Relaxed point defects in TaAlO4 (Cmmm)

Each is one defect in a periodic cell, named by the atoms that it adds and removes. Nearby atoms may have rearranged, and its site needn't be the most stable one. Unless it was free, the lattice is the bulk crystal's, which may come from another functional.

One O vacancy (Al16O63Ta16, net moment 1.5 μB), relaxed in r2SCAN:
95
Lattice="-6.3797 -6.4967 5.9744 12.7595 0 0 12.7595 12.9933 0" pbc="T T T"
O 4.203 0 0
Ta 6.334 0 0
O 8.253 0 0
O 10.627 0 0
Ta 12.444 0 0
Ta 3.193 3.232 0
O 5.148 3.228 0
O 7.594 3.212 0
Ta 9.552 3.248 0
O 11.53 3.208 0
O 13.993 3.259 0
Ta 6.397 6.497 0
O 8.36 6.497 0
O 10.813 6.497 0
Ta 12.787 6.497 0
O 14.751 6.497 0
O 17.195 6.497 0
O 13.993 9.735 0
Ta 22.312 9.746 0
O 11.53 9.786 0
Ta 15.952 9.761 0
O 17.908 9.765 0
O 20.354 9.781 0
O 0.084 -1.283 1.416
O 12.843 1.283 1.416
Al 9.583 6.497 1.442
O 6.318 -1.303 1.499
O 6.318 1.303 1.499
O 3.162 1.886 1.498
O 9.543 1.913 1.501
Al 6.372 3.243 1.499
Al 12.768 3.231 1.483
O 9.562 4.557 1.483
O 15.968 4.556 1.488
O 6.396 5.135 1.52
O 12.781 5.172 1.488
Al 15.991 6.497 1.471
O 12.781 7.821 1.488
O 19.156 7.858 1.52
O 9.562 8.436 1.483
O 15.968 8.437 1.488
Al 19.131 9.75 1.499
Al 12.768 9.762 1.483
O 15.922 11.107 1.498
O 22.302 11.08 1.501
Al 9.493 0 1.56
Al 3.369 0 1.697
Ta 6.418 6.497 2.924
O 10.838 6.497 2.869
O 5.15 -3.258 3.011
O 7.602 -3.233 2.993
Ta 9.564 -3.242 2.984
O 2.009 0 2.991
Ta 6.424 0 3.018
O 8.363 0 3.024
O 10.821 0 2.954
O 7.602 3.233 2.993
Ta 9.564 3.242 2.984
O 11.53 3.238 2.964
O 5.15 3.258 3.011
O 13.982 3.264 2.981
Ta 15.944 3.255 2.99
O 8.389 6.497 2.983
Ta 12.804 6.497 2.957
O 14.743 6.497 2.95
O 17.201 6.497 3.02
O 13.982 9.729 2.981
Ta 15.944 9.739 2.99
O 11.53 9.755 2.964
Ta 0.038 0 3.051
O 4.458 0 3.105
Al 9.749 6.497 4.278
Al 15.873 6.497 4.415
O -3.217 -4.611 4.476
O 3.163 -4.583 4.473
Al -0.008 -3.253 4.475
Al 6.388 -3.265 4.491
O 3.182 -1.94 4.492
O 9.588 -1.941 4.486
O 0.017 -1.361 4.455
O 6.401 -1.324 4.487
Al 3.203 0 4.532
Al 9.611 0 4.503
O 6.401 1.324 4.487
O 12.776 1.361 4.455
O 3.182 1.94 4.492
O 9.588 1.941 4.486
Al 6.388 3.265 4.491
Al 12.752 3.253 4.475
O 9.542 4.611 4.476
O 15.923 4.583 4.473
O 12.697 5.193 4.476
O 12.697 7.8 4.476
O 6.463 5.214 4.558
O 19.223 7.779 4.558
